Relaxed structures from a DFT study of these cases:
- a Si dangling bond (backed by three N) with P in place of the Si near the interface of SiO2 on Si3N4
- a Si dangling bond (backed by three N) near the interface of SiO2 on Si3N4

They can include metastable forms and reference structures, such as a clean host or a free molecule. Learned potentials proposed many of the starting structures, and made any amorphous part.

A periodic cell (H10N81O75PSi96, charge -2), relaxed in r2SCAN:
263
Lattice="11.3 0 0 0 11.3 0 0.0291 0.0511 25.4063" pbc="T T T"
Si 1.053 7.977 0.002
O 6.319 10.181 0.123
Si 6.872 8.663 0.258
Si 3.223 9.776 0.326
O 10.506 10.613 0.307
O 9.046 5.924 0.356
N 1.81 6.513 0.366
N 10.725 7.894 0.436
Si 9.653 2.293 0.668
O 5.008 5.987 0.763
N 4.205 8.42 0.83
O 11.098 3.002 0.904
N 1.685 9.303 0.888
Si 1.155 2.052 1.035
Si 6.144 4.87 1.045
N 3.789 11.193 1.064
N 8.327 3.152 1.241
Si 3.49 3.882 1.294
Si 5.515 10.978 1.251
Si 10.03 6.644 1.432
N 6.284 1.116 1.507
O 2.563 2.59 1.582
N 5.117 3.588 1.625
N 9.273 0.909 1.795
N 6.646 8.012 1.846
Si 10.634 11.16 1.875
Si 7.78 1.646 2.021
N 11.231 5.546 2.011
Si 1.559 6.164 1.999
N 0.679 0.919 2.189
N 2.739 4.981 2.344
N 7.134 5.327 2.394
Si 5.058 8.492 2.407
Si 5.519 2.237 2.618
Si 1.339 9.233 2.605
Si 8.058 3.931 2.769
N 11.002 9.803 2.841
N 5.251 10.142 2.779
N 9.164 7.128 2.914
Si 3.795 11.113 2.907
Si 7.403 6.955 2.972
H 10.292 9.096 2.994
N 1.516 7.573 3.113
N 7.076 2.594 3.347
N 4.263 1.438 3.434
Si 11.005 4.632 3.458
H 3.538 7.13 3.522
N 2.432 10.226 3.496
N 0.893 3.436 3.712
N 9.507 3.86 3.709
N 4.431 7.554 3.715
Si 0.707 1.708 3.836
Si 2.418 4.223 3.864
H 9.685 1.783 4.085
N 10.463 1.254 4.44
Si 9.676 6.715 4.558
N 6.824 7.37 4.6
N 11.188 6.006 4.651
N 2.442 5.655 4.751
Si 1.386 6.925 4.783
N 1.938 1.163 4.886
N 3.44 3.47 5.001
Si 3.591 1.744 5.093
N 8.453 5.54 5.11
Si 1.971 10.743 5.121
H 7.379 2.46 5.196
Si 5.236 7.215 5.204
Si 9.029 3.993 5.438
N 0.382 10.38 5.668
Si 10.324 0.264 5.779
N 8.044 2.695 5.938
Si 7.792 6.821 5.938
N 9.273 7.756 5.865
Si 3.335 4.93 5.969
N 4.886 5.645 6.04
P 4.553 11.171 6.058
H 10.888 4.93 6.343
N 1.9 7.699 6.27
N 3.118 10.145 6.272
N 8.943 10.651 6.266
N 10.198 4.24 6.622
N 5.092 8.267 6.612
N 4.25 1.528 6.695
Si 3.407 8.596 6.94
Si 9.307 9.066 6.912
N 10.777 0.817 7.305
N 2.302 5.133 7.386
N 7.022 6.514 7.415
Si 0.407 10.6 7.381
Si 7.454 2.428 7.539
Si 5.808 5.222 7.456
N 6.081 3.503 7.69
Si 7.968 10.874 7.73
Si 1.868 6.763 7.767
N 7.717 9.13 7.755
N 6.778 0.814 7.888
Si 6.353 8.104 7.887
N 10.771 9.255 7.949
Si 4.699 2.456 8.114
N 1.65 0.155 8.201
Si 10.27 3.74 8.219
N 0.605 3.114 8.27
Si 0.56 1.445 8.425
N 3.192 7.64 8.399
N 8.935 2.673 8.478
Si 1.981 4.015 8.633
N 3.285 3.043 8.904
N 4.917 5.484 8.878
N 0.587 6.907 8.952
N 4.193 10.535 9.052
Si 5.536 0.211 9.195
N 8.892 11.147 9.167
Si 0.215 8.559 9.309
Si 4.333 6.957 9.48
N 5.679 8.045 9.511
Si 2.627 10.857 9.473
Si 9.408 1.439 9.575
N 10.224 4.807 9.571
H 5.271 4.892 9.62
N 5.083 1.747 9.72
N 1.621 9.49 9.9
N 11.079 1.256 9.979
H 9.358 4.793 10.09
N 1.708 4.783 10.176
Si 0.244 5.691 10.197
N 6.503 10.603 10.278
Si 3.561 2.22 10.423
Si 8.053 11.153 10.644
N 2.368 0.971 10.73
Si 5.818 9.146 10.817
N 10.839 8.616 10.899
N 8.437 1.556 10.975
N 3.864 6.449 11.074
H 8.742 6.949 11.1
Si 0.66 0.841 11.365
Si 2.922 4.976 11.36
Si 1.107 9.165 11.481
N 3.684 3.44 11.72
Si 9.938 7.465 11.779
N 11.144 6.185 11.853
N 4.437 9.148 11.944
O 6.98 8.718 11.952
N 8.687 10.727 12.226
Si 3.735 7.616 12.327
N 0.891 10.633 12.298
N 1.998 7.972 12.425
Si 9.072 1.136 12.478
N 10.767 1.573 12.606
O 2.216 5.367 12.796
O 5.623 4.727 12.95
Si 1.13 6.561 12.941
Si 7.4 9.927 12.977
N 6.054 11.059 13.045
Si 4.534 3.524 13.245
N 9.613 8.12 13.336
Si 4.577 10.231 13.313
H 10.14 8.98 13.462
O 5.416 2.245 13.635
O 3.225 11.106 13.556
O 8.045 1.605 13.685
N 4.635 7.031 13.784
Si 1.659 10.719 13.803
Si 5.995 5.956 13.929
O 7.448 6.74 13.936
Si 6.506 1.13 13.961
Si 0.11 1.872 14.125
O 1.212 3.049 14.164
O 0.828 6.828 14.538
Si 8.404 7.949 14.525
O 3.612 3.746 14.623
N 7.56 9.445 14.644
O 0.89 0.545 14.651
O 1.479 9.403 14.703
N 4.829 9.544 14.915
O 10.285 2.231 15.217
Si 4.502 7.916 15.256
Si 2.251 3.284 15.392
O 6.179 5.158 15.351
O 6.39 0.526 15.486
Si 1.512 7.989 15.459
Si 6.277 10.184 15.621
O 3.035 7.622 15.858
O 9.098 7.787 15.984
O 2.431 1.875 16.241
O 1.512 4.354 16.431
O 5.619 7.411 16.358
Si 6.321 5.984 16.725
Si 10.255 2.014 16.805
O 10.48 5.786 16.824
O 0.806 8.212 16.897
O 8.755 1.575 17.147
Si 9.293 6.799 17.24
O 6.164 9.96 17.246
O 0.085 0.969 17.279
Si 1.694 0.897 17.356
Si 0.213 4.676 17.389
O 7.816 6.108 17.355
O 1.969 10.573 17.469
O 10.594 3.371 17.589
O 5.464 5.155 17.78
Si 1.219 9.249 18.085
O 4.691 2.807 18.378
Si 7.982 1.802 18.535
O 7.284 3.266 18.598
Si 5.842 10.781 18.605
O 6.842 0.717 18.699
O 2.265 1.572 18.726
Si 5.807 3.926 18.75
O 9.671 7.511 18.667
O 11.099 9.71 18.728
O 4.386 0.176 18.756
O 0.629 5.149 18.867
Si 3.828 1.656 19.128
O 2.108 8.42 19.192
Si 9.985 8.856 19.542
O 9.07 1.501 19.686
O 8.569 9.598 19.762
O 6.04 9.861 19.933
O 5.751 4.628 20.2
O 3.857 6.591 20.213
Si 0.752 5.002 20.471
Si 2.52 7.497 20.481
O 3.924 2.131 20.671
O 1.854 3.838 20.695
Si 7.38 9.868 20.85
O 1.328 6.464 20.923
O 10.61 8.758 21.049
Si 4.855 5.639 21.094
Si 8.985 1.013 21.227
O 10.654 4.579 21.235
O 7.675 0.056 21.479
Si 3.137 3.273 21.505
O 10.249 0.079 21.599
O 2.885 8.478 21.725
O 8.969 2.441 21.997
O 3.991 4.575 21.966
O 5.819 6.558 21.982
O 7.279 8.743 22.005
Si 10.843 9.971 22.14
Si 10.049 3.59 22.422
O 1.122 10.275 22.362
O 2.66 2.501 22.811
O 11.299 2.724 22.935
Si 6.824 7.442 22.891
Si 2.189 9.22 22.98
O 8.127 6.552 23.275
O 10.124 9.477 23.49
O 9.341 4.377 23.646
Si 1.398 2.979 23.674
O 1.435 4.666 23.737
O 1.266 8.168 23.803
O 3.658 6.617 23.992
O 3.223 9.845 24.065
Si 8.363 5.415 24.427
N 6.11 7.833 24.389
Si 2.528 5.562 24.577
H 9.571 1.856 24.699
O 1.459 1.887 24.866
O 6.937 4.839 24.975
O 3.359 4.3 25.147
Si 4.692 7.233 25.133
Si 9.964 9.287 25.092
O 8.444 8.896 25.337

A periodic cell (H10N81O75PSi96, charge -1, net moment 1 μB), relaxed in r2SCAN:
263
Lattice="11.3 0 0 0 11.3 0 0.0291 0.0511 25.4063" pbc="T T T"
O 6.315 10.175 0.124
Si 6.873 8.653 0.247
Si 3.219 9.763 0.308
O 10.504 10.614 0.315
O 9.027 5.918 0.362
N 1.804 6.506 0.358
N 10.722 7.892 0.433
Si 9.646 2.29 0.68
O 4.999 5.966 0.782
N 4.197 8.405 0.819
O 11.095 2.992 0.925
N 1.68 9.3 0.878
Si 1.158 2.051 1.049
Si 6.134 4.847 1.07
N 3.784 11.186 1.063
N 8.316 3.14 1.268
Si 3.482 3.873 1.319
Si 5.517 10.959 1.258
Si 10.02 6.641 1.422
N 6.275 1.092 1.567
O 2.563 2.577 1.641
N 5.099 3.563 1.689
N 9.27 0.905 1.813
N 6.637 8.002 1.837
Si 10.628 11.158 1.879
Si 7.781 1.637 2.05
N 11.221 5.541 2.011
Si 1.542 6.169 1.987
N 0.682 0.915 2.203
N 2.729 4.993 2.348
N 7.123 5.319 2.415
Si 5.045 8.467 2.389
Si 1.322 9.229 2.587
Si 5.524 2.209 2.681
Si 8.053 3.929 2.79
N 10.994 9.803 2.848
N 5.227 10.115 2.779
N 9.158 7.131 2.907
Si 3.772 11.075 2.872
Si 7.399 6.955 2.966
H 10.284 9.088 2.969
N 1.496 7.58 3.098
N 7.079 2.585 3.382
Si 10.997 4.639 3.463
H 3.577 7.031 3.51
N 2.409 10.225 3.498
N 4.288 1.352 3.553
N 0.893 3.446 3.739
N 9.508 3.859 3.722
N 4.421 7.545 3.708
Si 0.717 1.713 3.833
Si 2.397 4.269 3.868
H 9.718 1.822 4.098
N 10.481 1.267 4.45
Si 9.667 6.725 4.548
N 6.828 7.388 4.595
N 2.432 5.698 4.749
N 11.18 6.02 4.651
Si 1.365 6.958 4.768
N 1.969 1.161 4.893
N 3.436 3.537 5.011
Si 3.543 1.864 5.085
N 8.442 5.548 5.103
Si 1.942 10.735 5.114
H 7.411 2.454 5.192
Si 5.243 7.239 5.191
Si 9.032 4.009 5.449
N 0.378 10.387 5.676
Si 10.314 0.279 5.783
N 8.067 2.695 5.943
Si 7.789 6.83 5.934
N 9.271 7.762 5.862
Si 3.32 5.001 5.979
N 4.877 5.682 6.039
N 3.169 10.182 6.221
N 1.893 7.738 6.259
N 8.941 10.657 6.262
P 4.67 11.093 6.284
H 10.861 4.986 6.369
N 4.255 1.468 6.611
N 10.182 4.283 6.641
N 5.096 8.303 6.594
Si 3.404 8.603 6.91
Si 9.303 9.069 6.908
N 10.764 0.828 7.308
N 2.285 5.167 7.38
Si 5.8 5.235 7.446
N 7.015 6.524 7.41
Si 0.385 10.611 7.392
Si 7.46 2.439 7.534
N 6.061 3.501 7.638
Si 7.976 10.883 7.733
Si 1.854 6.796 7.767
N 7.715 9.141 7.752
N 6.774 0.82 7.869
Si 6.355 8.114 7.889
N 10.76 9.262 7.951
Si 4.69 2.455 8.069
N 1.647 0.165 8.179
Si 10.262 3.759 8.23
N 0.598 3.128 8.256
Si 0.556 1.458 8.422
N 3.196 7.663 8.376
N 8.927 2.689 8.485
Si 1.972 4.031 8.616
N 3.272 3.035 8.841
N 4.908 5.491 8.866
N 0.584 6.924 8.951
N 4.186 10.575 8.979
Si 5.545 0.218 9.197
N 8.883 11.164 9.169
Si 0.209 8.575 9.315
Si 4.331 6.971 9.472
N 5.676 8.061 9.504
Si 2.621 10.877 9.459
Si 9.405 1.454 9.584
N 10.227 4.818 9.583
H 5.259 4.902 9.612
N 5.077 1.762 9.671
N 1.625 9.504 9.888
N 11.08 1.265 9.974
H 9.372 4.797 10.119
N 1.717 4.792 10.16
Si 0.251 5.701 10.201
N 6.497 10.609 10.278
Si 3.556 2.237 10.39
N 2.373 0.983 10.699
Si 8.05 11.165 10.654
Si 5.842 9.137 10.832
N 10.847 8.631 10.904
N 8.435 1.567 10.98
N 3.866 6.461 11.059
H 8.755 6.96 11.096
Si 2.929 4.986 11.349
Si 0.659 0.849 11.366
Si 1.121 9.176 11.478
N 3.693 3.447 11.686
N 11.156 6.198 11.848
Si 9.946 7.476 11.785
O 7.008 8.721 11.948
N 4.452 9.152 11.934
N 8.696 10.736 12.223
Si 3.745 7.622 12.325
N 0.912 10.646 12.288
N 2.01 7.979 12.412
Si 9.078 1.145 12.485
N 10.774 1.579 12.601
O 2.225 5.371 12.782
O 5.617 4.732 12.935
Si 1.143 6.569 12.939
Si 7.419 9.929 12.987
N 6.07 11.057 13.038
Si 4.536 3.522 13.23
N 9.616 8.122 13.34
Si 4.592 10.233 13.313
H 10.166 8.962 13.495
O 3.241 11.112 13.542
O 5.42 2.24 13.604
O 8.048 1.61 13.686
N 4.638 7.034 13.775
Si 1.676 10.726 13.801
Si 5.997 5.954 13.924
O 7.448 6.743 13.928
Si 6.509 1.132 13.958
Si 0.113 1.874 14.127
O 1.209 3.055 14.166
O 0.841 6.835 14.531
Si 8.406 7.944 14.531
O 0.899 0.547 14.642
O 3.61 3.735 14.603
N 7.568 9.445 14.648
O 1.496 9.404 14.69
N 4.839 9.543 14.909
O 10.278 2.214 15.21
O 6.18 5.151 15.34
Si 4.51 7.915 15.254
Si 2.255 3.281 15.393
O 6.387 0.528 15.48
Si 1.522 7.994 15.459
Si 6.282 10.186 15.626
O 3.044 7.623 15.856
O 9.104 7.781 15.985
O 2.435 1.869 16.235
O 5.631 7.405 16.346
O 1.522 4.351 16.434
Si 6.327 5.974 16.719
Si 10.253 2.003 16.802
O 10.493 5.784 16.822
O 0.808 8.217 16.889
O 8.755 1.561 17.149
Si 9.299 6.789 17.239
O 6.166 9.958 17.246
O 0.088 0.963 17.271
O 7.824 6.094 17.344
Si 1.697 0.893 17.355
Si 0.217 4.667 17.39
O 1.972 10.569 17.469
O 10.592 3.365 17.575
O 5.467 5.149 17.772
Si 1.219 9.248 18.085
O 4.691 2.8 18.375
Si 7.981 1.796 18.536
O 7.285 3.26 18.591
Si 5.842 10.775 18.61
O 6.842 0.71 18.706
O 2.265 1.57 18.723
Si 5.808 3.919 18.744
O 9.673 7.501 18.667
O 11.098 9.704 18.728
O 4.385 0.168 18.756
O 0.62 5.129 18.875
Si 3.829 1.649 19.125
O 2.103 8.409 19.189
Si 9.986 8.846 19.54
O 9.066 1.502 19.692
O 8.569 9.585 19.765
O 6.039 9.85 19.935
O 5.749 4.618 20.195
O 3.85 6.575 20.208
Si 0.747 4.989 20.479
Si 2.516 7.482 20.475
O 3.923 2.119 20.67
O 1.846 3.822 20.707
O 1.324 6.452 20.926
Si 7.38 9.856 20.851
O 10.611 8.751 21.049
Si 4.848 5.624 21.088
Si 8.981 1.004 21.229
O 10.655 4.565 21.258
Si 3.136 3.258 21.504
O 7.676 11.342 21.485
O 10.251 0.075 21.597
O 2.888 8.465 21.719
O 8.966 2.426 22.012
O 3.989 4.561 21.967
O 5.805 6.546 21.983
O 7.279 8.729 22.009
Si 10.844 9.968 22.131
Si 10.044 3.574 22.436
O 1.124 10.273 22.358
O 2.661 2.484 22.813
Si 6.818 7.426 22.883
O 11.291 2.706 22.966
Si 2.191 9.215 22.963
O 8.11 6.524 23.279
O 10.131 9.479 23.491
Si 1.402 2.965 23.675
O 9.334 4.354 23.67
O 1.441 4.649 23.743
O 1.272 8.162 23.794
O 3.666 6.588 23.999
O 3.224 9.842 24.056
Si 8.347 5.392 24.433
N 6.111 7.816 24.391
Si 2.53 5.542 24.579
H 9.559 1.852 24.714
O 1.485 1.895 24.89
O 6.925 4.81 25.001
Si 4.697 7.208 25.133
Si 9.963 9.289 25.087
O 3.352 4.279 25.174
O 8.445 8.899 25.342
Si 1.078 8.02 25.393

A periodic cell (H10N81O75PSi96, charge +1, net moment 1 μB), relaxed in r2SCAN:
263
Lattice="11.3 0 0 0 11.3 0 0.0291 0.0511 25.4063" pbc="T T T"
O 6.311 10.148 0.128
Si 6.881 8.626 0.228
N 1.811 6.474 0.339
Si 3.22 9.738 0.293
O 10.522 10.586 0.313
O 9.009 5.897 0.366
N 10.732 7.868 0.422
Si 9.647 2.258 0.669
O 4.995 5.937 0.792
N 4.196 8.376 0.801
O 11.096 2.952 0.94
N 1.685 9.272 0.875
Si 1.166 2.02 1.044
Si 6.129 4.815 1.072
N 3.781 11.153 1.084
N 8.315 3.1 1.274
Si 3.487 3.836 1.318
Si 5.519 10.919 1.268
Si 10.022 6.619 1.397
N 6.275 1.046 1.607
O 2.565 2.544 1.673
N 5.096 3.523 1.722
N 9.277 0.87 1.818
N 6.637 7.971 1.821
Si 10.632 11.124 1.869
N 11.221 5.514 1.998
Si 1.544 6.133 1.956
Si 7.789 1.598 2.057
N 0.688 0.885 2.212
N 2.736 4.967 2.347
N 7.119 5.289 2.424
Si 5.04 8.422 2.356
Si 1.315 9.19 2.567
Si 5.535 2.169 2.708
Si 8.051 3.9 2.78
N 5.217 10.061 2.794
Si 7.407 6.932 2.939
N 9.164 7.111 2.895
H 10.284 9.056 2.942
N 10.996 9.776 2.857
Si 3.769 11.016 2.87
N 1.494 7.545 3.074
N 7.091 2.552 3.4
Si 10.995 4.622 3.445
H 3.644 6.883 3.46
N 2.402 10.176 3.526
N 4.315 1.271 3.623
N 0.894 3.432 3.749
N 9.506 3.851 3.72
N 4.408 7.503 3.684
Si 0.7 1.706 3.808
Si 2.401 4.245 3.858
H 9.708 1.816 4.05
N 10.466 1.282 4.444
Si 9.667 6.717 4.529
N 11.176 6.002 4.645
N 6.839 7.383 4.579
N 2.425 5.668 4.745
Si 1.357 6.926 4.716
N 1.949 1.149 4.899
N 3.449 3.517 5.029
Si 3.512 1.851 5.062
N 8.447 5.546 5.112
Si 5.256 7.234 5.145
Si 1.877 10.733 5.075
H 7.428 2.451 5.163
Si 9.04 4.009 5.434
N 0.338 10.4 5.681
Si 10.278 0.306 5.771
N 8.067 2.696 5.934
Si 7.794 6.835 5.918
N 9.275 7.768 5.851
Si 3.312 4.997 5.977
N 4.86 5.703 6.039
N 1.885 7.724 6.21
N 3.094 10.193 6.279
N 8.922 10.668 6.264
H 10.865 4.973 6.356
N 5.095 8.338 6.541
N 10.181 4.277 6.638
N 4.132 1.451 6.693
Si 3.388 8.505 6.814
Si 9.297 9.07 6.891
P 4.21 11.138 7.026
N 10.724 0.852 7.306
N 2.281 5.175 7.385
Si 5.794 5.275 7.432
N 7.007 6.551 7.4
Si 0.337 10.639 7.386
Si 7.466 2.472 7.512
N 6.043 3.522 7.611
Si 1.83 6.8 7.748
Si 7.99 10.884 7.74
N 7.709 9.154 7.753
N 6.769 0.836 7.858
Si 6.347 8.135 7.866
N 10.75 9.284 7.957
Si 4.678 2.564 8.124
N 1.613 0.207 8.157
Si 10.237 3.795 8.236
N 0.575 3.156 8.274
N 3.187 7.681 8.329
Si 0.506 1.496 8.416
N 8.902 2.713 8.497
Si 1.943 4.062 8.636
N 4.181 10.86 8.663
N 3.248 3.067 8.874
N 4.919 5.524 8.864
N 0.585 6.95 8.944
Si 5.684 0.368 9.214
N 8.852 11.187 9.19
Si 0.219 8.596 9.311
Si 4.309 7 9.459
N 5.618 8.145 9.467
Si 2.527 10.97 9.475
Si 9.377 1.481 9.608
N 10.209 4.854 9.582
H 5.304 4.978 9.628
N 5.089 1.84 9.703
N 1.679 9.533 9.879
N 11.065 1.273 9.979
H 9.344 4.873 10.103
N 1.698 4.82 10.17
Si 0.235 5.731 10.211
N 6.449 10.64 10.283
Si 3.553 2.289 10.432
N 2.397 0.99 10.682
Si 8.035 11.181 10.688
N 10.88 8.68 10.896
Si 5.855 9.133 10.858
N 8.408 1.587 10.998
N 3.854 6.489 11.04
H 8.776 7.039 11.05
Si 0.605 0.864 11.402
Si 2.916 5.017 11.361
Si 1.149 9.203 11.484
N 3.668 3.473 11.708
N 11.15 6.245 11.841
Si 9.951 7.533 11.78
O 7.036 8.745 11.931
N 4.448 9.18 11.909
N 8.689 10.758 12.237
Si 3.75 7.639 12.326
N 0.925 10.675 12.284
N 2.018 8.002 12.4
Si 9.056 1.174 12.513
N 10.758 1.602 12.611
O 2.217 5.405 12.784
O 5.599 4.745 12.925
Si 1.133 6.603 12.946
Si 7.423 9.939 13.017
N 6.074 11.067 13.031
Si 4.527 3.543 13.265
N 9.602 8.165 13.329
Si 4.593 10.252 13.324
H 10.186 8.97 13.537
O 3.242 11.135 13.521
O 5.401 2.243 13.592
O 8.028 1.631 13.702
N 4.645 7.056 13.751
Si 1.682 10.747 13.815
Si 6.004 5.966 13.915
O 7.45 6.759 13.891
Si 6.491 1.142 13.976
Si 0.105 1.898 14.149
O 1.212 3.065 14.166
O 0.817 6.873 14.521
Si 8.405 7.943 14.536
O 0.881 0.557 14.634
O 3.6 3.753 14.618
O 1.509 9.414 14.677
N 7.555 9.443 14.661
N 4.83 9.548 14.901
O 10.262 2.228 15.217
Si 4.504 7.918 15.249
O 6.188 5.16 15.32
Si 2.245 3.285 15.417
O 6.365 0.525 15.484
Si 1.516 8.011 15.469
Si 6.267 10.184 15.651
O 3.037 7.614 15.833
O 9.116 7.768 15.97
O 2.426 1.862 16.23
O 5.631 7.403 16.322
O 1.51 4.35 16.447
Si 6.326 5.97 16.714
Si 10.238 2.003 16.816
O 10.494 5.78 16.822
O 0.802 8.232 16.889
O 8.743 1.548 17.149
Si 9.3 6.785 17.241
O 0.082 0.962 17.258
O 7.819 6.099 17.332
O 6.142 9.947 17.256
Si 1.688 0.893 17.367
Si 0.206 4.664 17.411
O 1.966 10.57 17.469
O 10.58 3.362 17.587
O 5.458 5.136 17.748
Si 1.212 9.255 18.099
O 4.678 2.789 18.354
Si 7.966 1.786 18.537
O 7.272 3.252 18.575
Si 5.825 10.767 18.63
O 6.829 0.698 18.703
O 2.256 1.576 18.725
Si 5.794 3.907 18.729
O 9.671 7.504 18.659
O 11.088 9.712 18.729
O 4.368 0.157 18.76
O 0.607 5.126 18.893
Si 3.824 1.644 19.123
O 2.092 8.403 19.191
Si 9.978 8.847 19.539
O 9.05 1.496 19.694
O 8.559 9.578 19.765
O 6.028 9.838 19.947
O 5.731 4.607 20.177
O 3.842 6.564 20.201
Si 0.744 4.981 20.496
Si 2.512 7.473 20.474
O 3.932 2.118 20.663
O 1.841 3.811 20.716
O 1.323 6.446 20.94
Si 7.374 9.844 20.856
O 10.611 8.744 21.044
Si 4.839 5.61 21.078
Si 8.97 0.993 21.23
O 10.658 4.552 21.283
Si 3.138 3.246 21.501
O 7.669 11.328 21.492
O 10.244 0.068 21.595
O 2.896 8.462 21.713
O 8.959 2.412 22.02
O 3.986 4.55 21.971
O 5.802 6.529 21.973
O 7.286 8.711 22.012
Si 10.843 9.962 22.12
Si 10.044 3.55 22.445
O 1.121 10.269 22.358
O 2.667 2.456 22.807
Si 6.822 7.399 22.864
Si 2.194 9.213 22.948
O 11.283 2.671 22.983
O 8.105 6.487 23.276
O 10.133 9.462 23.484
Si 1.405 2.928 23.662
O 9.339 4.319 23.696
O 1.447 4.612 23.744
O 1.286 8.15 23.784
O 3.68 6.548 23.991
O 3.224 9.838 24.053
Si 8.34 5.361 24.428
N 6.12 7.784 24.385
Si 2.543 5.502 24.561
H 9.561 1.812 24.71
O 1.505 1.87 24.895
O 6.922 4.773 25.014
Si 4.707 7.171 25.118
Si 9.971 9.268 25.07
O 3.361 4.242 25.179
Si 1.086 7.991 25.373
O 8.455 8.888 25.358
